Relaxed point defects in CdInPS (R3m)

Each is one defect in a periodic cell, named by the atoms that it adds and removes. Nearby atoms may have rearranged, and its site needn't be the most stable one. Unless it was free, the lattice is the bulk crystal's, which may come from another functional.

In in place of one S atom (Cd12In13P12S11, charge -1), loosely relaxed in r2SCAN:
48
Lattice="-8.3271 2.4038 -6.8214 -2.0818 -8.4134 -6.8214 -10.4089 1.2019 6.8214" pbc="T T T"
P -10.429 -6.024 -10.82
In -10.365 -3.544 -10.321
S -6.243 -3.591 -7.914
S -14.642 -3.664 -7.836
S -10.429 -3.541 -7.784
S -4.138 -7.242 -7.729
S -8.341 0.069 -7.734
Cd -8.321 -4.805 -7.037
Cd -16.663 -5.149 -6.861
Cd -12.534 -4.762 -6.879
Cd -4.22 -4.809 -6.87
Cd -6.285 -1.223 -6.87
Cd -10.42 -1.154 -6.836
Cd -8.426 2.383 -6.48
P -8.174 -4.724 -4.527
P -12.417 -4.819 -4.357
P -14.561 -1.195 -4.417
P -16.559 -4.84 -4.305
P -4.131 -4.801 -4.327
P -10.405 -1.189 -4.294
P -6.226 -1.178 -4.325
P -18.72 -1.116 -4.32
P -12.476 2.394 -4.291
In -16.636 -2.393 -3.635
In -12.506 -2.422 -3.581
In -14.596 1.195 -3.573
In -14.472 -5.988 -3.457
In -6.225 -6.002 -3.546
In -10.176 -5.864 -3.544
In -8.307 -2.399 -3.541
In -4.158 -2.4 -3.523
In -6.166 1.208 -3.5
In -10.459 1.167 -3.385
S -12.674 -2.267 -1.051
S -8.425 -2.454 -1.011
S -4.202 -2.425 -0.987
S -14.532 0.958 -1.045
S -6.212 1.149 -0.961
In -10.428 -6.077 -0.86
S -10.419 1.192 -0.875
Cd -6.327 -3.652 -0.121
Cd -10.732 -3.511 -0.058
Cd -8.314 -0.079 -0.048
Cd -4.145 -0.036 -0.01
Cd -12.465 0 0.077
P -8.297 0.074 2.474
P -12.465 0.01 2.592
In -10.336 -1.136 3.356

In in place of one S atom (Cd12In13P12S11, charge -3), loosely relaxed in r2SCAN:
48
Lattice="-8.3271 2.4038 -6.8214 -2.0818 -8.4134 -6.8214 -10.4089 1.2019 6.8214" pbc="T T T"
P -10.495 -6.097 -11.046
In -10.365 -3.654 -10.408
S -10.39 -3.708 -7.856
S -14.43 -3.57 -7.894
S -6.114 -3.565 -7.828
S -4.328 -7.272 -7.707
S -8.441 -0.191 -7.721
Cd -8.204 -4.778 -7.004
Cd -12.496 -4.881 -6.923
Cd -16.557 -4.652 -6.807
Cd -10.503 -1.363 -6.831
Cd -8.478 2.256 -6.798
P -8.291 -4.822 -4.498
P -12.514 -4.852 -4.42
P -4.129 -4.827 -4.333
P -10.431 -1.27 -4.295
P -18.706 -1.167 -4.264
P -14.543 -1.208 -4.311
P -6.217 -1.213 -4.339
P -12.529 2.372 -4.29
P -16.571 -4.853 -4.238
In -6.257 -5.999 -3.59
In -8.296 -2.469 -3.598
In -6.233 1.209 -3.58
In -10.374 -6.01 -3.509
In -12.503 -2.505 -3.49
In -16.636 -2.424 -3.548
In -4.147 -2.426 -3.519
In -10.474 1.128 -3.457
In -14.644 1.208 -3.491
In -14.517 -6.041 -3.418
S -8.2 -2.345 -1.078
S -12.425 -2.459 -0.969
S -4.161 -2.432 -0.976
S -14.565 1.248 -0.968
S -6.292 1.21 -1.028
In -10.527 -6.129 -0.862
S -10.511 1.111 -0.934
Cd -14.485 -3.659 -0.054
Cd -8.37 -0.022 -0.095
Cd -16.628 0.051 -0.06
Cd -10.205 -3.659 -0.024
Cd -6.251 -3.637 -0.028
Cd -12.628 -0.104 -0.017
Cd -4.308 -0.042 -0.005
P -8.356 -0.037 2.404
P -12.472 -0.025 2.548
In -10.379 -1.205 3.389

In in place of one S atom (Cd12In13P12S11, charge +2, atomic moments summing to 0.5 μB), loosely relaxed in r2SCAN:
48
Lattice="-8.3271 2.4038 -6.8214 -2.0818 -8.4134 -6.8214 -10.4089 1.2019 6.8214" pbc="T T T"
P -10.314 -5.956 -11.211
In -10.409 -3.544 -10.341
S -4.294 -7.156 -7.85
S -10.39 -3.651 -7.819
S -14.537 -3.622 -7.809
S -6.243 -3.607 -7.802
S -8.339 -0.095 -7.816
Cd -16.446 -5.016 -6.912
Cd -8.301 -4.798 -6.852
Cd -10.463 -1.289 -6.879
Cd -12.462 -4.811 -6.845
Cd -9.022 2.042 -6.78
In -18.925 -3.674 -6.632
P -14.543 -1.208 -4.364
P -12.445 2.412 -4.351
P -16.638 -4.774 -4.341
P -12.479 -4.776 -4.285
P -8.271 -4.791 -4.29
P -4.152 -4.789 -4.324
P -18.695 -1.185 -4.284
P -10.366 -1.177 -4.345
P -6.225 -1.214 -4.322
In -10.373 -6.016 -3.838
In -14.559 -6.018 -3.566
In -14.494 1.175 -3.552
In -6.197 -6.027 -3.522
In -16.591 -2.378 -3.496
In -8.314 -2.379 -3.52
In -4.141 -2.394 -3.527
In -12.452 -2.349 -3.547
In -10.378 1.213 -3.534
In -6.186 1.164 -3.535
S -8.315 -2.395 -0.983
S -4.153 -2.404 -0.997
S -12.561 -2.327 -1.026
S -14.543 1.091 -1.032
S -10.356 1.226 -1.01
S -6.279 1.237 -1.011
Cd -6.233 -3.618 -0.068
Cd -12.432 0.038 -0.057
Cd -4.279 -0.012 -0.063
Cd -14.576 -3.575 -0.023
Cd -10.481 -3.236 0.006
Cd -16.63 -0.023 -0.023
Cd -8.31 0.008 -0.043
P -12.472 0.006 2.477
P -8.279 -0.037 2.519
In -10.403 -1.164 3.298

In in place of one S atom (Cd12In13P12S11, charge -2, atomic moments summing to 0.5 μB), loosely relaxed in r2SCAN:
48
Lattice="-8.3271 2.4038 -6.8214 -2.0818 -8.4134 -6.8214 -10.4089 1.2019 6.8214" pbc="T T T"
P -10.467 -6.081 -10.935
In -10.363 -3.615 -10.382
S -14.542 -3.644 -7.868
S -6.182 -3.607 -7.888
S -10.408 -3.64 -7.833
S -4.219 -7.286 -7.726
S -8.393 -0.091 -7.732
Cd -8.265 -4.8 -7.01
Cd -16.595 -4.987 -6.864
Cd -12.507 -4.827 -6.895
Cd -10.468 -1.278 -6.841
Cd -8.437 2.279 -6.636
P -8.243 -4.787 -4.501
P -12.454 -4.862 -4.382
P -14.559 -1.221 -4.383
P -16.561 -4.868 -4.286
P -4.133 -4.832 -4.34
P -10.424 -1.244 -4.302
P -6.22 -1.211 -4.34
P -18.714 -1.149 -4.305
P -12.507 2.368 -4.299
In -6.243 -6.016 -3.575
In -12.513 -2.483 -3.556
In -16.642 -2.428 -3.615
In -8.303 -2.441 -3.577
In -14.624 1.181 -3.553
In -10.265 -5.948 -3.467
In -4.154 -2.432 -3.53
In -6.197 1.195 -3.549
In -14.494 -6.029 -3.443
In -10.476 1.132 -3.426
S -4.192 -2.451 -0.99
S -12.575 -2.356 -1.026
S -8.316 -2.386 -1.048
S -14.538 1.049 -1.023
S -6.238 1.172 -1.002
S -10.459 1.145 -0.909
In -10.461 -6.085 -0.796
Cd -14.56 -3.659 -0.061
Cd -6.307 -3.665 -0.091
Cd -10.49 -3.526 -0.073
Cd -16.659 -0.021 -0.06
Cd -8.325 -0.035 -0.064
Cd -12.52 -0.058 0.043
Cd -4.215 -0.059 -0.018
P -8.328 0.019 2.446
P -12.467 -0.025 2.573
In -10.352 -1.188 3.37

In in place of one P atom (Cd12In13P11S12, charge -2), loosely relaxed in r2SCAN:
48
Lattice="-8.3271 2.4038 -6.8214 -2.0818 -8.4134 -6.8214 -10.4089 1.2019 6.8214" pbc="T T T"
In -10.474 -6.049 -11.335
In -10.308 -3.604 -10.27
S -4.238 -7.182 -7.912
S -8.343 -0.069 -7.91
S -14.559 -3.603 -7.8
S -6.214 -3.583 -7.819
S -10.38 -3.522 -7.692
Cd -16.68 -4.802 -6.876
Cd -12.466 -4.796 -6.884
Cd -8.298 -4.79 -6.875
Cd -4.186 -4.855 -6.804
Cd -6.302 -1.189 -6.805
Cd -10.402 -1.128 -6.756
P -16.582 -4.788 -4.353
P -18.681 -1.147 -4.353
P -12.464 -4.857 -4.344
P -4.105 -4.822 -4.273
P -8.215 -4.746 -4.339
P -14.557 -1.198 -4.312
P -6.227 -1.146 -4.274
P -10.483 -1.253 -4.23
P -12.569 2.362 -4.23
In -14.563 -6.033 -3.599
In -10.3 -5.949 -3.632
In -16.637 -2.395 -3.556
In -6.182 -6.035 -3.534
In -12.526 -2.485 -3.519
In -4.244 -2.452 -3.514
In -8.315 -2.34 -3.534
In -14.654 1.204 -3.519
In -10.481 1.157 -3.383
In -6.194 1.284 -3.445
S -10.327 -5.961 -1.127
S -12.52 -2.445 -0.977
S -8.317 -2.391 -0.978
S -4.164 -2.403 -0.954
S -14.621 1.196 -0.976
S -6.161 1.186 -0.868
S -10.493 1.154 -0.822
Cd -10.415 -3.629 -0.054
Cd -8.308 0.017 -0.057
Cd -6.243 -3.604 -0.029
Cd -12.588 -0.058 0.002
Cd -4.096 -0.03 0.065
P -12.556 -0.04 2.526
P -8.351 0.045 2.483
In -10.422 -1.181 3.226
Cd -10.395 1.221 6.52

In in place of one P atom (Cd12In13P11S12, charge -1, atomic moments summing to 0.6 μB), loosely relaxed in r2SCAN:
48
Lattice="-8.3271 2.4038 -6.8214 -2.0818 -8.4134 -6.8214 -10.4089 1.2019 6.8214" pbc="T T T"
In -10.402 -6.011 -11.399
In -10.495 -3.556 -10.257
S -4.221 -7.164 -7.912
S -8.315 -0.07 -7.911
S -14.582 -3.597 -7.799
S -6.221 -3.59 -7.83
S -10.397 -3.514 -7.706
Cd -16.695 -4.801 -6.872
Cd -8.301 -4.791 -6.908
Cd -12.485 -4.747 -6.852
Cd -4.17 -4.828 -6.837
Cd -6.268 -1.195 -6.838
Cd -10.376 -1.113 -6.769
P -8.288 -4.783 -4.373
P -16.684 -4.818 -4.344
P -12.492 -4.786 -4.324
P -4.198 -4.758 -4.304
P -6.215 -1.259 -4.305
P -18.759 -1.227 -4.343
P -14.578 -1.205 -4.313
P -10.417 -1.173 -4.231
P -12.469 2.383 -4.23
In -10.372 -5.987 -3.654
In -14.6 -5.988 -3.606
In -16.673 -2.417 -3.551
In -6.245 -6.002 -3.525
In -12.498 -2.405 -3.513
In -8.32 -2.404 -3.525
In -4.17 -2.411 -3.48
In -14.576 1.197 -3.512
In -6.24 1.1 -3.433
In -10.419 1.196 -3.256
S -10.325 -5.96 -1.15
S -12.5 -2.413 -0.975
S -8.325 -2.414 -0.978
S -14.583 1.199 -0.974
S -4.151 -2.397 -0.937
S -6.16 1.167 -0.883
S -10.443 1.183 -0.753
Cd -10.424 -3.642 -0.051
Cd -6.242 -3.603 -0.029
Cd -12.574 -0.049 0.023
Cd -8.272 -0.024 -0.029
Cd -4.069 -0.016 0.054
P -12.505 -0.011 2.54
P -8.309 -0.011 2.499
In -10.402 -1.241 3.217
Cd -10.381 1.224 6.434

In in place of one Cd atom (Cd11In13P12S12, charge +1), loosely relaxed in r2SCAN:
48
Lattice="-8.3271 2.4038 -6.8214 -2.0818 -8.4134 -6.8214 -10.4089 1.2019 6.8214" pbc="T T T"
P -10.405 -6.009 -11.145
In -10.414 -3.569 -10.34
S -4.112 -7.24 -7.769
S -14.585 -3.605 -7.791
S -10.403 -3.603 -7.809
S -6.253 -3.606 -7.789
S -8.326 0.057 -7.772
Cd -12.495 -4.801 -6.863
Cd -16.632 -4.83 -6.827
Cd -8.339 -4.81 -6.836
Cd -10.443 -1.212 -6.845
P -16.642 -4.806 -4.289
P -12.488 -4.802 -4.317
P -8.339 -4.818 -4.292
P -4.177 -4.812 -4.31
P -18.728 -1.195 -4.291
P -14.573 -1.202 -4.311
P -10.406 -1.21 -4.312
P -6.255 -1.213 -4.308
P -12.495 2.411 -4.314
In -14.55 -6.021 -3.543
In -10.425 -6.023 -3.537
In -6.255 -6.012 -3.504
In -16.643 -2.399 -3.505
In -12.495 -2.401 -3.519
In -8.334 -2.415 -3.505
In -4.167 -2.407 -3.52
In -14.568 1.196 -3.517
In -10.44 1.184 -3.524
In -6.213 1.178 -3.519
S -12.492 -2.406 -0.98
S -8.338 -2.417 -0.971
S -4.166 -2.403 -0.985
S -14.572 1.204 -0.978
S -10.397 1.212 -0.993
S -6.245 1.209 -0.988
S -10.459 -6.041 -0.941
Cd -14.575 -3.578 -0.022
Cd -10.426 -3.584 -0.01
Cd -6.253 -3.606 -0.029
Cd -16.629 -0.01 -0.019
Cd -12.483 0.003 -0.048
Cd -8.33 -0.009 -0.045
Cd -4.198 -0.02 -0.025
P -12.497 -0.005 2.5
P -8.318 -0.006 2.501
In -10.406 -1.18 3.277
In -10.414 1.198 6.797

S in place of one P atom (Cd23In23P22S24, charge +1), relaxed in r2SCAN:
92
Lattice="0 2.4038 13.6428 12.4907 -2.4038 6.8214 10.4089 10.8173 0" pbc="T T T"
P 4.168 0.022 2.497
P 6.255 3.611 2.501
P 8.347 7.199 2.492
S 10.407 10.818 2.532
In 4.184 2.417 3.328
In 8.327 2.401 3.305
In 6.241 6.009 3.309
In 10.41 5.98 3.32
In 12.575 9.569 3.332
S 8.321 2.404 5.84
S 12.491 2.403 5.833
S 6.249 6.014 5.842
S 10.407 6.004 5.848
S 14.564 6.015 5.835
S 8.348 9.627 5.832
S 12.466 9.628 5.836
S 16.64 9.62 5.838
S 10.403 -1.202 5.863
S 4.163 2.41 5.855
Cd 2.093 1.21 6.811
Cd 6.244 1.203 6.791
Cd 10.406 1.219 6.772
Cd 14.576 1.22 6.774
Cd 4.166 4.815 6.801
Cd 8.321 4.803 6.791
Cd 12.492 4.803 6.786
Cd 16.644 4.808 6.778
Cd 10.405 8.394 6.808
Cd 14.562 8.413 6.784
Cd 18.711 8.404 6.765
P 2.081 1.199 9.348
P 6.241 1.205 9.33
P 10.395 1.187 9.316
P 14.595 1.197 9.317
P 4.165 4.811 9.344
P 8.331 4.797 9.33
P 12.496 4.798 9.324
P 16.66 4.802 9.318
P 10.418 8.411 9.345
P 14.575 8.416 9.322
P 18.733 8.429 9.309
In 8.305 0.007 10.142
In 2.081 3.605 10.126
In 6.244 3.606 10.131
In 10.413 3.606 10.127
In 14.575 3.612 10.132
In 8.329 7.202 10.121
In 12.5 7.198 10.124
In 16.645 7.201 10.12
In 20.732 7.161 10.148
In 10.405 10.814 10.132
In 14.572 10.813 10.126
In 12.494 0.097 10.154
S 8.323 -0.001 12.669
S 12.489 -0.028 12.658
S 2.086 3.607 12.683
S 6.251 3.605 12.668
S 10.415 3.587 12.662
S 14.571 3.593 12.666
S 8.333 7.203 12.658
S 12.495 7.202 12.659
S 16.661 7.21 12.653
S 10.409 10.811 12.688
S 14.572 10.813 12.662
Cd 4.179 2.394 13.597
Cd 8.329 2.402 13.616
Cd 12.493 2.392 13.618
Cd 6.246 6.01 13.603
Cd 10.413 5.995 13.599
Cd 14.579 6.001 13.601
Cd 18.738 6.012 13.605
Cd 8.309 9.599 13.59
Cd 12.504 9.596 13.596
Cd 16.649 9.607 13.606
Cd 20.8 9.622 13.63
P 10.409 6 16.141
P 14.572 6.012 16.142
P 18.745 6.006 16.144
P 12.475 9.61 16.141
P 16.649 9.612 16.144
P 8.319 2.404 16.158
P 12.487 2.396 16.161
P 20.813 9.61 16.167
In 6.245 1.188 16.946
In 10.4 1.198 16.948
In 12.493 4.805 16.937
In 16.654 4.814 16.94
In 14.577 8.406 16.945
In 18.725 8.404 16.941
S 16.659 4.81 19.478
S 18.731 8.409 19.479
Cd 12.49 -0.001 20.342

P in place of one S atom (Cd23In23P24S22, charge -1), relaxed in r2SCAN:
92
Lattice="0 2.4038 13.6428 12.4907 -2.4038 6.8214 10.4089 10.8173 0" pbc="T T T"
P 4.157 -0.008 2.503
P 6.241 3.61 2.519
P 8.316 7.205 2.503
P 10.41 10.834 2.503
In 4.16 2.394 3.299
In 8.33 2.408 3.302
In 6.254 6.015 3.322
In 10.41 6.03 3.291
In 12.473 9.599 3.29
S 4.166 2.405 5.835
S 8.321 2.418 5.843
S 12.488 2.414 5.847
S 10.406 6.004 5.836
S 8.326 9.618 5.84
S 12.493 9.615 5.836
S 16.654 9.616 5.844
S 10.398 -1.17 5.853
S 6.236 6.012 5.865
S 14.573 6.007 5.865
Cd 2.08 1.2 6.785
Cd 6.245 1.203 6.792
Cd 10.403 1.214 6.795
Cd 14.568 1.207 6.795
Cd 4.16 4.8 6.805
Cd 8.327 4.818 6.8
Cd 12.482 4.814 6.8
Cd 16.651 4.806 6.808
Cd 10.408 8.41 6.783
Cd 14.568 8.416 6.8
Cd 18.746 8.406 6.785
P 2.068 1.193 9.312
P 6.242 1.199 9.332
P 10.412 1.213 9.338
P 14.569 1.208 9.339
P 4.159 4.806 9.344
P 8.319 4.82 9.341
P 12.489 4.818 9.342
P 10.411 8.431 9.31
P 14.567 8.421 9.344
P 18.743 8.411 9.332
P 16.656 4.808 9.351
In 8.326 -0.002 10.121
In 12.486 -0.007 10.133
In 2.082 3.578 10.144
In 6.242 3.602 10.13
In 10.401 3.617 10.13
In 14.566 3.611 10.134
In 8.349 7.228 10.143
In 12.468 7.229 10.142
In 16.652 7.219 10.13
In 20.834 7.2 10.117
In 14.551 10.833 10.141
In 10.411 10.814 10.235
S 8.337 0.008 12.657
S 12.491 0.015 12.672
S 2.085 3.633 12.676
S 6.242 3.596 12.668
S 10.409 3.614 12.67
S 14.573 3.598 12.674
S 8.304 7.192 12.673
S 12.517 7.19 12.674
S 16.664 7.208 12.672
P 10.414 10.815 12.704
S 14.608 10.803 12.674
Cd 4.146 2.392 13.599
Cd 8.328 2.405 13.62
Cd 12.485 2.409 13.632
Cd 6.238 5.999 13.619
Cd 10.409 6.031 13.606
Cd 14.58 6.004 13.623
Cd 18.745 6.014 13.632
Cd 16.671 9.614 13.622
Cd 20.819 9.615 13.614
Cd 8.394 9.651 13.58
Cd 12.433 9.653 13.583
Cd 10.399 13.142 13.581
P 12.511 9.602 16.146
P 20.84 9.609 16.139
P 8.333 2.403 16.163
P 12.494 2.399 16.173
P 10.413 6.019 16.152
P 14.583 6.011 16.167
P 18.746 6.02 16.173
P 16.663 9.605 16.164
In 6.241 1.196 16.945
In 12.489 4.808 16.948
In 10.408 1.176 16.962
In 16.664 4.806 16.955
In 14.571 8.417 16.965
In 18.762 8.431 16.967
S 16.654 4.812 19.495
S 18.712 8.406 19.498
